Relaxed structures from a DFT study of Ge on Al's site next to a vacancy of Al in Al2O3 (R-3c)

They can include metastable forms, forms that only their symmetry keeps from distorting, and reference structures, such as a clean host or a free molecule. Many lattices were held, and may come from another functional. Learned potentials proposed many of the starting structures, and made any amorphous part.

A supercell with the defect (74 Al, 1 Ge and 114 O atoms, charge +1, net moment 3 μB), relaxed in HSE06:
189
Lattice="4.7596 10.9917 -4.3321 7.1393 -9.6178 -4.3321 -11.8989 -1.374 -4.3321" pbc="T T T"
Al 0.019 0.026 -11.122
Al 0.039 -2.822 -10.629
Al -2.336 1.446 -10.629
Al 2.381 1.385 -10.603
O -3.213 -3.06 -9.769
O 1.66 -2.875 -9.753
O -0.503 -1.252 -9.769
O -3.424 0.191 -9.769
O -3.1 2.876 -9.753
O -0.916 4.123 -9.752
O -3.105 5.39 -9.75
O -3.121 -5.338 -9.747
O -0.925 -4.115 -9.743
O 4.019 -1.264 -9.746
O 1.424 -0.033 -9.747
O 6.216 -0.002 -9.737
O -0.734 1.257 -9.743
O 4.018 1.256 -9.748
O 1.649 2.854 -9.749
Al -4.768 -5.476 -8.891
Al -0.002 -5.499 -8.899
Al 2.367 -1.39 -8.891
Al 7.137 -1.389 -8.927
Al -4.74 2.745 -8.891
Al 0.003 2.749 -8.899
Al 4.755 2.748 -8.915
Al -2.38 6.871 -8.902
Al -4.758 -8.222 -8.436
Al -2.338 -4.067 -8.362
Al 2.381 -4.135 -8.426
Al -4.734 -0.063 -8.362
Al -0.069 0.01 -8.362
Al 4.74 -0.008 -8.436
Al 9.518 0 -8.42
Al -2.37 4.13 -8.426
Al 2.381 4.124 -8.422
Al -4.751 8.242 -8.433
O -3.836 -9.603 -7.59
O -1.653 -8.354 -7.583
O -6.407 -8.34 -7.59
O 0.729 -6.762 -7.581
O -4.026 -6.749 -7.584
O -6.215 -5.483 -7.582
O -1.451 -5.495 -7.577
O 3.304 -5.499 -7.584
O -4.026 -4.232 -7.571
O 0.742 -4.247 -7.576
O 5.483 -4.232 -7.584
O -6.43 -2.641 -7.576
O 3.096 -2.639 -7.582
O 7.86 -2.638 -7.61
O 0.918 -1.37 -7.57
O 5.667 -1.378 -7.59
O -6.414 -0.118 -7.577
O 3.098 -0.111 -7.584
O -4.033 1.481 -7.571
O 0.724 1.492 -7.577
O 5.474 1.48 -7.59
O -6.213 2.739 -7.584
O 3.301 2.747 -7.583
O -1.452 2.767 -7.576
O 8.063 2.756 -7.61
O -4.022 4.002 -7.582
O 0.732 4.013 -7.581
O 5.491 4 -7.578
O -6.4 5.597 -7.59
O -1.65 5.611 -7.585
O 3.111 5.606 -7.572
O -3.837 6.866 -7.584
O 0.928 6.876 -7.583
O -6.406 8.127 -7.61
O -1.658 8.13 -7.571
O -4.042 9.732 -7.578
O -1.589 -2.689 -7.491
O -3.914 -1.401 -7.49
O 10.44 -1.359 -7.54
O 7.881 -0.118 -7.54
O -1.637 -0.031 -7.491
O 10.235 1.478 -7.54
Al 9.531 -2.777 -6.791
Al 7.107 1.378 -6.79
Al -2.376 -6.865 -6.74
Al 2.38 -6.872 -6.746
Al -7.139 -6.843 -6.741
Al -4.8 -2.772 -6.716
Al 0.04 -2.769 -6.717
Al 4.735 -2.76 -6.741
Al -7.138 1.368 -6.74
Al -2.381 1.42 -6.717
Al 2.373 1.376 -6.74
Al -4.737 5.482 -6.741
Al 0.002 5.498 -6.746
Al 4.765 5.491 -6.742
Al -2.387 9.616 -6.742
Ge -2.38 -1.374 -6.449
Al 2.375 -9.619 -6.257
Al -4.748 -5.498 -6.251
Al 0.004 -5.502 -6.25
Al 4.761 -5.492 -6.259
Al -7.148 -1.374 -6.25
Al 2.376 -1.362 -6.251
Al 7.055 -1.371 -6.297
Al -9.511 2.741 -6.271
Al -4.769 2.739 -6.251
Al 4.749 2.745 -6.271
Al 0.003 2.755 -6.25
Al -2.384 6.87 -6.259
Al 2.383 6.867 -6.257
Al 7.141 6.867 -6.258
O 4.028 -9.735 -5.404
O 1.648 -8.134 -5.418
O 6.409 -8.13 -5.405
O -0.923 -6.874 -5.415
O 3.836 -6.866 -5.426
O -3.1 -5.607 -5.412
O 1.653 -5.611 -5.412
O 6.414 -5.596 -5.413
O -5.482 -4.014 -5.406
O -0.703 -4.026 -5.377
O 4.024 -4.009 -5.418
O -8.066 -2.748 -5.412
O -3.286 -2.741 -5.421
O 1.457 -2.74 -5.406
O 6.198 -2.748 -5.421
O -10.249 -1.482 -5.418
O -5.516 -1.5 -5.378
O -0.743 -1.474 -5.421
O 4.026 -1.48 -5.42
O -7.872 0.115 -5.415
O -3.112 0.095 -5.421
O 1.646 0.12 -5.412
O 6.417 0.11 -5.411
O -10.442 1.388 -5.416
O -5.687 1.366 -5.412
O -0.922 1.405 -5.378
O 3.842 1.376 -5.417
O -7.873 2.64 -5.417
O -3.115 2.632 -5.406
O 1.655 2.639 -5.415
O 6.455 2.624 -5.415
O -5.491 4.228 -5.42
O -0.727 4.238 -5.412
O 4.042 4.227 -5.416
O -3.3 5.49 -5.418
O 1.461 5.495 -5.418
O 6.224 5.487 -5.413
O -0.732 6.755 -5.426
O 4.033 6.759 -5.404
O 1.657 8.357 -5.404
O 6.414 8.355 -5.426
O 3.833 9.623 -5.404
Al 4.746 -8.235 -4.594
Al -2.366 -4.12 -4.569
Al 2.378 -4.122 -4.57
Al -9.518 0.004 -4.583
Al -4.766 -0.013 -4.569
Al -0.008 0.012 -4.569
Al 4.757 0.003 -4.567
Al -2.379 4.122 -4.57
Al 2.382 4.119 -4.583
Al 4.773 8.251 -4.594
Al 2.377 -6.861 -4.101
Al -0.002 -2.756 -4.075
Al -4.766 -2.742 -4.075
Al 4.747 -2.743 -4.094
Al -7.139 1.372 -4.089
Al -2.372 1.377 -4.075
Al 2.377 1.375 -4.089
Al -0.007 5.489 -4.101
Al 4.776 5.484 -4.104
O 3.112 -5.381 -3.252
O 3.104 -2.859 -3.252
O 0.72 -1.26 -3.251
O -4.029 1.254 -3.251
O 3.11 2.861 -3.251
O 3.12 5.376 -3.258
O 0.927 -4.125 -3.239
O -1.649 -2.859 -3.238
O -4.033 -1.264 -3.238
O -6.222 -0.002 -3.24
O -1.459 0.003 -3.238
O 3.297 0.002 -3.249
O 0.729 1.267 -3.24
O -1.651 2.867 -3.239
O 0.929 4.13 -3.246
Al -2.38 -1.374 -2.407
Al 2.376 -1.373 -2.414
Al 0.001 2.756 -2.41
Al 0 0.005 -1.925

A supercell with the defect (74 Al, 1 Ge and 114 O atoms, charge +1, net moment 1 μB), relaxed in HSE06:
189
Lattice="4.7596 10.9917 -4.3321 7.1393 -9.6178 -4.3321 -11.8989 -1.374 -4.3321" pbc="T T T"
Al 0.018 0.026 -11.123
Al 0.039 -2.822 -10.63
Al -2.335 1.446 -10.63
Al 2.381 1.385 -10.603
O -3.213 -3.06 -9.769
O 1.66 -2.875 -9.753
O -0.505 -1.252 -9.769
O -3.424 0.191 -9.769
O -3.1 2.876 -9.753
O -0.917 4.123 -9.752
O -3.105 5.39 -9.75
O -3.121 -5.337 -9.747
O -0.925 -4.115 -9.743
O 4.019 -1.264 -9.745
O 1.423 -0.034 -9.747
O 6.216 -0.002 -9.737
O -0.734 1.257 -9.743
O 4.018 1.256 -9.748
O 1.649 2.854 -9.749
Al -4.767 -5.476 -8.891
Al -0.002 -5.499 -8.899
Al 2.366 -1.39 -8.891
Al 7.137 -1.389 -8.927
Al -4.74 2.745 -8.891
Al 0.003 2.749 -8.899
Al 4.755 2.748 -8.915
Al -2.38 6.871 -8.902
Al -4.758 -8.222 -8.436
Al -2.337 -4.067 -8.362
Al 2.381 -4.135 -8.426
Al -4.734 -0.064 -8.362
Al -0.069 0.01 -8.362
Al 4.74 -0.008 -8.436
Al 9.519 0 -8.42
Al -2.37 4.13 -8.426
Al 2.381 4.124 -8.421
Al -4.751 8.242 -8.433
O -3.836 -9.603 -7.59
O -1.653 -8.354 -7.583
O -6.407 -8.34 -7.59
O 0.729 -6.763 -7.581
O -4.025 -6.749 -7.585
O -6.215 -5.483 -7.582
O -1.451 -5.495 -7.577
O 3.304 -5.499 -7.584
O -4.026 -4.232 -7.571
O 0.742 -4.247 -7.576
O 5.483 -4.232 -7.584
O -6.43 -2.641 -7.576
O 3.096 -2.64 -7.582
O 7.86 -2.638 -7.61
O 0.918 -1.37 -7.57
O 5.667 -1.378 -7.59
O -6.414 -0.118 -7.577
O 3.098 -0.111 -7.585
O -4.032 1.481 -7.571
O 0.724 1.492 -7.577
O 5.474 1.48 -7.59
O -6.213 2.739 -7.584
O 3.302 2.747 -7.583
O -1.452 2.767 -7.576
O 8.063 2.756 -7.61
O -4.022 4.002 -7.582
O 0.732 4.013 -7.581
O 5.491 4 -7.578
O -6.4 5.597 -7.59
O -1.649 5.612 -7.585
O 3.112 5.605 -7.572
O -3.837 6.865 -7.584
O 0.928 6.876 -7.583
O -6.406 8.127 -7.609
O -1.658 8.13 -7.571
O -4.042 9.732 -7.577
O -1.589 -2.689 -7.49
O -3.914 -1.4 -7.49
O 10.44 -1.359 -7.541
O 7.881 -0.118 -7.54
O -1.636 -0.031 -7.49
O 10.235 1.478 -7.541
Al 9.532 -2.777 -6.791
Al 7.107 1.378 -6.79
Al -2.376 -6.865 -6.74
Al 2.38 -6.872 -6.746
Al -7.139 -6.843 -6.741
Al -4.799 -2.771 -6.716
Al 0.04 -2.77 -6.717
Al 4.735 -2.76 -6.741
Al -7.138 1.368 -6.74
Al -2.381 1.42 -6.716
Al 2.373 1.376 -6.74
Al -4.737 5.482 -6.741
Al 0.001 5.498 -6.746
Al 4.765 5.491 -6.742
Al -2.388 9.616 -6.742
Ge -2.38 -1.374 -6.449
Al 2.375 -9.619 -6.257
Al -4.748 -5.498 -6.251
Al 0.004 -5.502 -6.25
Al 4.761 -5.492 -6.259
Al -7.148 -1.374 -6.25
Al 2.375 -1.362 -6.251
Al 7.055 -1.37 -6.297
Al -9.511 2.741 -6.271
Al -4.769 2.739 -6.251
Al 4.749 2.744 -6.271
Al 0.003 2.755 -6.25
Al -2.384 6.87 -6.259
Al 2.384 6.867 -6.257
Al 7.141 6.867 -6.258
O 4.028 -9.735 -5.404
O 1.648 -8.134 -5.418
O 6.409 -8.13 -5.405
O -0.923 -6.874 -5.415
O 3.836 -6.866 -5.425
O -3.099 -5.607 -5.412
O 1.653 -5.611 -5.411
O 6.415 -5.596 -5.413
O -5.482 -4.014 -5.406
O -0.703 -4.026 -5.377
O 4.024 -4.009 -5.418
O -8.066 -2.748 -5.411
O -3.286 -2.741 -5.421
O 1.457 -2.74 -5.406
O 6.198 -2.748 -5.421
O -10.249 -1.482 -5.418
O -5.516 -1.5 -5.377
O -0.743 -1.475 -5.421
O 4.026 -1.481 -5.42
O -7.872 0.115 -5.415
O -3.112 0.095 -5.42
O 1.646 0.12 -5.412
O 6.417 0.11 -5.411
O -10.442 1.389 -5.416
O -5.687 1.366 -5.412
O -0.922 1.405 -5.377
O 3.842 1.376 -5.417
O -7.873 2.64 -5.417
O -3.115 2.632 -5.406
O 1.655 2.638 -5.415
O 6.456 2.624 -5.415
O -5.491 4.228 -5.42
O -0.728 4.238 -5.412
O 4.043 4.227 -5.416
O -3.3 5.49 -5.418
O 1.46 5.495 -5.418
O 6.224 5.487 -5.413
O -0.732 6.756 -5.426
O 4.032 6.758 -5.405
O 1.657 8.356 -5.404
O 6.414 8.355 -5.425
O 3.833 9.623 -5.404
Al 4.747 -8.235 -4.594
Al -2.366 -4.12 -4.569
Al 2.378 -4.122 -4.57
Al -9.518 0.005 -4.583
Al -4.766 -0.013 -4.569
Al -0.009 0.012 -4.569
Al 4.757 0.003 -4.567
Al -2.379 4.122 -4.57
Al 2.382 4.119 -4.583
Al 4.773 8.251 -4.594
Al 2.377 -6.861 -4.101
Al -0.002 -2.756 -4.075
Al -4.766 -2.742 -4.075
Al 4.747 -2.743 -4.094
Al -7.139 1.372 -4.089
Al -2.372 1.377 -4.075
Al 2.377 1.375 -4.089
Al -0.007 5.49 -4.101
Al 4.777 5.484 -4.104
O 3.112 -5.38 -3.252
O 3.104 -2.859 -3.252
O 0.72 -1.26 -3.251
O -4.029 1.254 -3.251
O 3.11 2.861 -3.251
O 3.12 5.376 -3.258
O 0.927 -4.125 -3.239
O -1.649 -2.859 -3.238
O -4.033 -1.264 -3.238
O -6.222 -0.002 -3.24
O -1.459 0.003 -3.238
O 3.297 0.002 -3.249
O 0.729 1.267 -3.24
O -1.651 2.867 -3.239
O 0.929 4.13 -3.245
Al -2.38 -1.374 -2.407
Al 2.376 -1.373 -2.414
Al 0.001 2.756 -2.41
Al 0 0.005 -1.925
